Relaxed structures: Fm-3m NaBr(100) on Pm-3m CsPbF3(100)

5 cells of NaBr(100) on 4 of CsPbF3(100), with [031] along [010]; the film is strained by +3.1% and +3.1% in the plane and −1.0% along its normal. The learned potential PET-MAD placed the film on the substrate, for up to three pairs of terminations. DFT then relaxed up to 6 Å on each side of the interface, with the rest of the substrate held and the rest of the film rigid, and the same atoms of each slab alone.

The interface (35 Br, 16 Cs, 48 F, 35 Na and 16 Pb atoms), relaxed in r2SCAN+rVV10:
150
Lattice="9.603 0 0 0 9.603 0 0 0 50.4" pbc="T T F"
Pb 2.391 2.399 6.883
Pb 7.192 2.399 6.883
Pb 2.391 7.2 6.883
Pb 7.192 7.2 6.883
F 2.389 0.002 7.292
F 7.191 0.002 7.292
F 4.801 2.4 7.292
F 9.602 2.4 7.292
F 2.389 4.804 7.292
F 7.191 4.804 7.292
F 4.801 7.201 7.292
F 9.602 7.201 7.292
F 2.397 2.399 9.09
F 7.199 2.399 9.09
F 2.397 7.201 9.09
F 7.199 7.201 9.09
Cs 4.796 -0.001 9.231
Cs 9.597 -0.001 9.231
Cs 4.796 4.801 9.231
Cs 9.597 4.801 9.231
F 2.401 0 11.581
F 7.202 0 11.581
F 0 2.401 11.581
Pb 2.401 2.401 11.581
F 4.801 2.401 11.581
Pb 7.202 2.401 11.581
F 2.401 4.801 11.581
F 7.202 4.801 11.581
F 0 7.202 11.581
Pb 2.401 7.202 11.581
F 4.801 7.202 11.581
Pb 7.202 7.202 11.581
Cs 0 0 13.982
Cs 4.801 0 13.982
F 2.401 2.401 13.982
F 7.202 2.401 13.982
Cs 0 4.801 13.982
Cs 4.801 4.801 13.982
F 2.401 7.202 13.982
F 7.202 7.202 13.982
F 2.401 0 16.382
F 7.202 0 16.382
F 0 2.401 16.382
Pb 2.401 2.401 16.382
F 4.801 2.401 16.382
Pb 7.202 2.401 16.382
F 2.401 4.801 16.382
F 7.202 4.801 16.382
F 0 7.202 16.382
Pb 2.401 7.202 16.382
F 4.801 7.202 16.382
Pb 7.202 7.202 16.382
Cs 0 0 18.783
Cs 4.801 0 18.783
F 2.401 2.401 18.783
F 7.202 2.401 18.783
Cs 0 4.801 18.783
Cs 4.801 4.801 18.783
F 2.401 7.202 18.783
F 7.202 7.202 18.783
F 9.473 2.37 20.719
F 2.429 4.671 20.717
F 7.17 4.938 20.717
F 0.136 7.23 20.714
F 7.111 0.144 21.023
F 4.664 2.312 21.025
F 4.945 7.294 21.026
F 2.491 9.465 21.027
Pb 2.336 2.401 21.145
Pb 7.201 2.469 21.143
Pb 2.403 7.139 21.147
Pb 7.269 7.206 21.145
Cs 9.601 4.801 22.829
Cs -0.001 0.004 22.972
Cs 4.802 4.801 22.972
Cs 4.81 0.014 23.106
F 8.057 2.336 23.49
F 2.461 3.266 23.489
F 7.136 6.339 23.488
F 1.523 7.263 23.487
Na 8.264 2.182 25.719
Na 2.614 3.473 25.718
Na 6.976 6.135 25.718
Na 1.32 7.423 25.716
Br 1.991 0.675 25.871
Br 5.465 2.796 25.87
Br 4.118 6.799 25.868
Br 7.596 8.931 25.87
Br 9.594 4.802 26.157
Na 4.791 9.596 26.404
Na 1.841 0.937 28.838
Br 8.588 1.943 28.82
Na 5.725 2.95 28.838
Br 2.849 3.8 28.82
Br 6.731 5.807 28.818
Na 3.855 6.655 28.838
Br 0.991 7.664 28.82
Na 7.741 8.671 28.838
Na 9.592 4.803 28.959
Br 4.789 0.001 29.061
Na 4.789 0.003 31.799
Br 1.908 0.963 31.799
Na 8.63 1.923 31.799
Br 5.749 2.884 31.799
Na 2.868 3.844 31.799
Br 9.59 4.804 31.799
Na 6.709 5.764 31.799
Br 3.828 6.725 31.799
Na 0.947 7.685 31.799
Br 7.669 8.645 31.799
Br 4.789 0.003 34.714
Na 1.908 0.963 34.714
Br 8.63 1.923 34.714
Na 5.749 2.884 34.714
Br 2.868 3.844 34.714
Na 9.59 4.804 34.714
Br 6.709 5.764 34.714
Na 3.828 6.725 34.714
Br 0.947 7.685 34.714
Na 7.669 8.645 34.714
Na 4.789 0.003 37.629
Br 1.908 0.963 37.629
Na 8.63 1.923 37.629
Br 5.749 2.884 37.629
Na 2.868 3.844 37.629
Br 9.59 4.804 37.629
Na 6.709 5.764 37.629
Br 3.828 6.725 37.629
Na 0.947 7.685 37.629
Br 7.669 8.645 37.629
Br 8.629 1.919 40.532
Br 2.867 3.839 40.532
Br 6.708 5.76 40.532
Br 0.947 7.681 40.532
Br 4.788 9.601 40.532
Na 1.921 0.967 40.568
Na 5.763 2.887 40.568
Na 0.001 4.808 40.568
Na 3.842 6.729 40.568
Na 7.683 8.649 40.568
Na 4.795 0 43.401
Na 8.636 1.92 43.401
Na 2.874 3.841 43.401
Na 6.715 5.761 43.401
Na 0.954 7.682 43.401
Br 1.911 0.956 43.52
Br 5.752 2.877 43.52
Br 9.594 4.798 43.52
Br 3.832 6.718 43.52
Br 7.673 8.639 43.52

The strained slab of Fm-3m NaBr(100) alone (35 Br and 35 Na atoms), relaxed in r2SCAN+rVV10:
70
Lattice="9.603 0 0 0 9.603 0 0 0 30.72" pbc="T T F"
Br 1.91 0.963 6.559
Br 5.749 2.884 6.559
Br 9.588 4.802 6.558
Br 3.828 6.724 6.557
Br 7.669 8.643 6.553
Na 8.627 1.931 6.677
Na 2.869 3.843 6.678
Na 6.707 5.77 6.677
Na 0.944 7.69 6.673
Na 4.788 9.602 6.678
Br 4.791 0.002 9.541
Na 1.915 0.964 9.501
Br 8.628 1.923 9.538
Na 5.754 2.885 9.501
Br 2.868 3.844 9.54
Na 9.597 4.805 9.501
Br 6.709 5.768 9.543
Na 3.833 6.723 9.498
Br 0.948 7.686 9.539
Na 7.677 8.649 9.499
Na 4.785 0.008 12.446
Br 1.904 0.968 12.446
Na 8.626 1.929 12.446
Br 5.745 2.889 12.446
Na 2.864 3.849 12.446
Br 9.586 4.809 12.446
Na 6.705 5.77 12.446
Br 3.824 6.73 12.446
Na 0.943 7.69 12.446
Br 7.665 8.651 12.446
Br 4.785 0.008 15.36
Na 1.904 0.968 15.36
Br 8.626 1.929 15.36
Na 5.745 2.889 15.36
Br 2.864 3.849 15.36
Na 9.586 4.809 15.36
Br 6.705 5.77 15.36
Na 3.824 6.73 15.36
Br 0.943 7.69 15.36
Na 7.665 8.651 15.36
Na 4.785 0.008 18.275
Br 1.904 0.968 18.275
Na 8.626 1.929 18.275
Br 5.745 2.889 18.275
Na 2.864 3.849 18.275
Br 9.586 4.809 18.275
Na 6.705 5.77 18.275
Br 3.824 6.73 18.275
Na 0.943 7.69 18.275
Br 7.665 8.651 18.275
Br 4.784 0.003 21.179
Na 1.917 0.972 21.214
Br 8.625 1.924 21.179
Na 5.758 2.893 21.214
Br 2.863 3.845 21.179
Na 9.6 4.813 21.214
Br 6.704 5.765 21.179
Na 3.838 6.734 21.214
Br 0.943 7.686 21.179
Na 7.679 8.654 21.214
Na 4.791 0.005 24.047
Na 8.632 1.925 24.047
Na 2.87 3.846 24.047
Na 6.711 5.767 24.047
Na 0.95 7.687 24.047
Br 1.907 0.962 24.167
Br 5.748 2.882 24.167
Br 9.59 4.803 24.167
Br 3.828 6.723 24.167
Br 7.669 8.644 24.167

The interface (35 Br, 16 Cs, 48 F, 35 Na and 16 Pb atoms), relaxed in r2SCAN+rVV10:
150
Lattice="9.603 0 0 0 9.603 0 0 0 50.4" pbc="T T F"
F 2.376 2.401 6.544
F 7.177 2.401 6.544
F 2.376 7.202 6.544
F 7.177 7.202 6.544
Cs 0.022 0.003 6.707
Cs 4.823 0.003 6.707
Cs 0.022 4.804 6.707
Cs 4.823 4.804 6.707
F 2.346 0.023 8.735
F 7.148 0.023 8.735
F 0.057 2.371 8.729
F 4.858 2.371 8.729
F 2.346 4.824 8.735
F 7.148 4.824 8.735
F 0.057 7.172 8.729
F 4.858 7.172 8.729
Pb 2.434 2.416 8.843
Pb 7.235 2.416 8.843
Pb 2.434 7.218 8.843
Pb 7.235 7.218 8.843
Cs 0 0 11.383
Cs 4.801 0 11.383
F 2.401 2.401 11.383
F 7.202 2.401 11.383
Cs 0 4.801 11.383
Cs 4.801 4.801 11.383
F 2.401 7.202 11.383
F 7.202 7.202 11.383
F 2.401 0 13.784
F 7.202 0 13.784
F 0 2.401 13.784
Pb 2.401 2.401 13.784
F 4.801 2.401 13.784
Pb 7.202 2.401 13.784
F 2.401 4.801 13.784
F 7.202 4.801 13.784
F 0 7.202 13.784
Pb 2.401 7.202 13.784
F 4.801 7.202 13.784
Pb 7.202 7.202 13.784
Cs 0 0 16.185
Cs 4.801 0 16.185
F 2.401 2.401 16.185
F 7.202 2.401 16.185
Cs 0 4.801 16.185
Cs 4.801 4.801 16.185
F 2.401 7.202 16.185
F 7.202 7.202 16.185
F 2.401 0 18.586
F 7.202 0 18.586
F 0 2.401 18.586
Pb 2.401 2.401 18.586
F 4.801 2.401 18.586
Pb 7.202 2.401 18.586
F 2.401 4.801 18.586
F 7.202 4.801 18.586
F 0 7.202 18.586
Pb 2.401 7.202 18.586
F 4.801 7.202 18.586
Pb 7.202 7.202 18.586
Cs 9.587 9.546 20.841
Cs 4.846 0.003 20.943
Cs 0.021 4.799 20.91
F 2.691 2.661 21.019
Cs 4.842 4.852 20.958
F 2.38 6.878 21.047
F 7.102 7.241 21.036
F 6.873 2.422 21.077
F 2.352 0.015 22.688
F 7.295 0.059 22.698
F 9.594 2.342 22.714
F 7.295 4.893 22.745
F 9.477 7.216 22.671
F 4.7 7.233 22.773
Pb 7.267 7.163 23.233
Pb 2.402 2.32 23.252
Pb 7.251 2.296 23.273
Pb 2.451 7.238 23.269
F 4.8 1.835 23.665
F 2.715 4.843 23.695
Na 4.855 1.337 25.92
Na 2.96 5.029 25.975
Br 7.731 0.373 26.225
Br 5.867 4.246 26.218
Br 9.595 6.17 26.198
Br 3.853 8.068 26.241
Br 1.857 2.212 26.394
Na 8.69 3.352 26.439
Na 0.93 8.975 26.416
Na 6.675 7.096 26.503
Br 4.83 1.315 29.132
Br 2.91 5.167 29.123
Na 7.677 0.392 29.194
Na 5.752 4.177 29.168
Na 0.061 6.123 29.182
Na 3.849 8.052 29.189
Br 0.964 9.005 29.248
Na 1.991 2.294 29.263
Br 8.67 3.258 29.253
Br 6.752 7.09 29.273
Br 7.706 0.365 32.128
Na 4.825 1.325 32.128
Br 1.944 2.286 32.128
Na 8.666 3.246 32.128
Br 5.785 4.206 32.128
Na 2.905 5.167 32.128
Br 0.024 6.127 32.128
Na 6.746 7.087 32.128
Br 3.865 8.048 32.128
Na 0.984 9.008 32.128
Na 7.706 0.365 35.043
Br 4.825 1.325 35.043
Na 1.944 2.286 35.043
Br 8.666 3.246 35.043
Na 5.785 4.206 35.043
Br 2.905 5.167 35.043
Na 0.024 6.127 35.043
Br 6.746 7.087 35.043
Na 3.865 8.048 35.043
Br 0.984 9.008 35.043
Br 7.706 0.365 37.958
Na 4.825 1.325 37.958
Br 1.944 2.286 37.958
Na 8.666 3.246 37.958
Br 5.785 4.206 37.958
Na 2.905 5.167 37.958
Br 0.024 6.127 37.958
Na 6.746 7.087 37.958
Br 3.865 8.048 37.958
Na 0.984 9.008 37.958
Na 7.72 0.369 40.897
Br 4.825 1.321 40.861
Na 1.958 2.289 40.897
Br 8.666 3.241 40.861
Na 5.799 4.21 40.897
Br 2.904 5.162 40.861
Na 0.037 6.131 40.897
Br 6.745 7.083 40.861
Na 3.879 8.051 40.897
Br 0.983 9.003 40.861
Na 4.832 1.322 43.73
Na 8.673 3.243 43.73
Na 2.911 5.164 43.73
Na 6.752 7.084 43.73
Na 0.99 9.005 43.73
Br 7.71 0.358 43.849
Br 1.948 2.279 43.849
Br 5.789 4.2 43.849
Br 0.027 6.12 43.849
Br 3.869 8.041 43.849
